Relaxed crystal structures

Y2MgMnO6 (P21/c), relaxed in r2SCAN+U:
{"group": "P2_1/n", "cell": {"a": 5.242, "b": 5.521, "c": 7.522, "beta": 89.97}, "sites": [["Y", "4e", 0.9831, 0.0664, 0.2488], ["Mg", "2c", 0.5, 0, 0.5], ["Mn", "2b", 0.5, 0, 0], ["O", "4e", 0.1034, 0.4645, 0.2594], ["O", "4e", 0.6845, 0.2907, 0.056], ["O", "4e", 0.7055, 0.3112, 0.4489]]}

Y2MnInO6 (Pmc21), relaxed in r2SCAN+U:
{"group": "Pmc2_1", "cell": {"a": 3.597, "b": 6.234, "c": 11.829}, "sites": [["Y", "2a", 0, 0.992, 0.27], ["Y", "2b", 0.5, 0.4867, 0.2295], ["Mn", "2a", 0, 0.3393, -0.0024], ["In", "2b", 0.5, 0.8359, 1.0026], ["O", "2a", 0, 0.0158, 0.975], ["O", "2b", 0.5, 0.4925, 0.0208], ["O", "2a", 0, 0.3053, 0.1566], ["O", "2a", 0, 0.3652, 0.8363], ["O", "2b", 0.5, 0.8419, 0.1767], ["O", "2b", 0.5, 0.8163, 0.8284]]}

Hg2MnUO6 (P21/c), relaxed in r2SCAN+U:
{"group": "P2_1/n", "cell": {"a": 5.636, "b": 5.698, "c": 8.278, "beta": 90.36}, "sites": [["Hg", "4e", 0.9969, 0.0382, 0.2491], ["Mn", "2c", 0.5, 0, 0.5], ["U", "2b", 0.5, 0, 0], ["O", "4e", 0.1023, 0.4369, 0.2514], ["O", "4e", 0.6777, 0.3043, 0.06], ["O", "4e", 0.6923, 0.3129, 0.4449]]}

Hg2MnUO6 (C2), relaxed in r2SCAN+U:
{"group": "C2", "cell": {"a": 5.695, "b": 10.186, "c": 6.451, "beta": 102.09}, "sites": [["U", "2a", 0, 0.3333, 0], ["Mn", "2a", 0, 0.6679, 0], ["Hg", "2b", 0, 0.5097, 0.5], ["Hg", "2b", 0, 0.1824, 0.5], ["O", "4c", 0.9184, 0.5067, 0.1877], ["O", "4c", 0.8431, 0.1922, 0.1974], ["O", "4c", 0.3058, 0.314, 0.1729]]}

HgMnV2O6 (I4/mmm), relaxed in r2SCAN+U:
{"group": "I4/mmm", "cell": {"a": 10.099, "c": 10.018}, "sites": [["Hg", "4e", 0, 0, 0.3274], ["Mn", "4d", 0, 0.5, 0.25], ["V", "8i", 0.2444, 0, 0], ["O", "8h", 0.1422, 0.1422, 0], ["O", "16n", 0, 0.3388, 0.135]]}

HgMnV2O6 (I41/amd), relaxed in r2SCAN+U:
{"group": "I4_1/amd", "origin": 2, "cell": {"a": 5.799, "c": 25.934}, "sites": [["Hg", "4a", 0, 0.75, 0.125], ["Mn", "4b", 0, 0.25, 0.375], ["V", "8e", 0, 0.25, 0.0395], ["O", "8c", 0, 0, 0], ["O", "16h", 0, 0.0169, 0.6737]]}

Cd2MnUO6 (R3), relaxed in r2SCAN+U:
{"group": "R3", "cell": {"a": 5.593, "c": 15.037}, "sites": [["Cd", "3a", 0, 0, 0.363], ["Cd", "3a", 0, 0, 0.6383], ["U", "3a", 0, 0, 0.1505], ["Mn", "3a", 0, 0, 0.8492], ["O", "9b", 0.2974, 0.006, 0.237], ["O", "9b", 0.6767, 0.9675, 0.7476]]}

Cd2MnUO6 (C2/c), relaxed in r2SCAN+U:
{"group": "C2/c", "cell": {"a": 9.478, "b": 9.384, "c": 6.402, "beta": 91.92}, "sites": [["Cd", "8f", 0.1376, 0.1144, 0.4462], ["Mn", "4e", 0, 0.559, 0.25], ["U", "4c", 0.25, 0.25, 0], ["O", "8f", 0.1183, 0.4105, 0.0752], ["O", "8f", 0.1015, 0.0962, 0.0877], ["O", "8f", 0.1612, 0.2788, 0.6886]]}

Cd2MnUO6 (C2/c), relaxed in PBE+U:
{"group": "C2/c", "cell": {"a": 9.627, "b": 9.446, "c": 6.498, "beta": 91.15}, "sites": [["Cd", "8f", 0.134, 0.1175, 0.4455], ["Mn", "4e", 0, 0.5605, 0.25], ["U", "4c", 0.25, 0.25, 0], ["O", "8f", 0.1163, 0.4065, 0.0742], ["O", "8f", 0.1027, 0.0951, 0.0861], ["O", "8f", 0.1641, 0.2778, 0.6907]]}
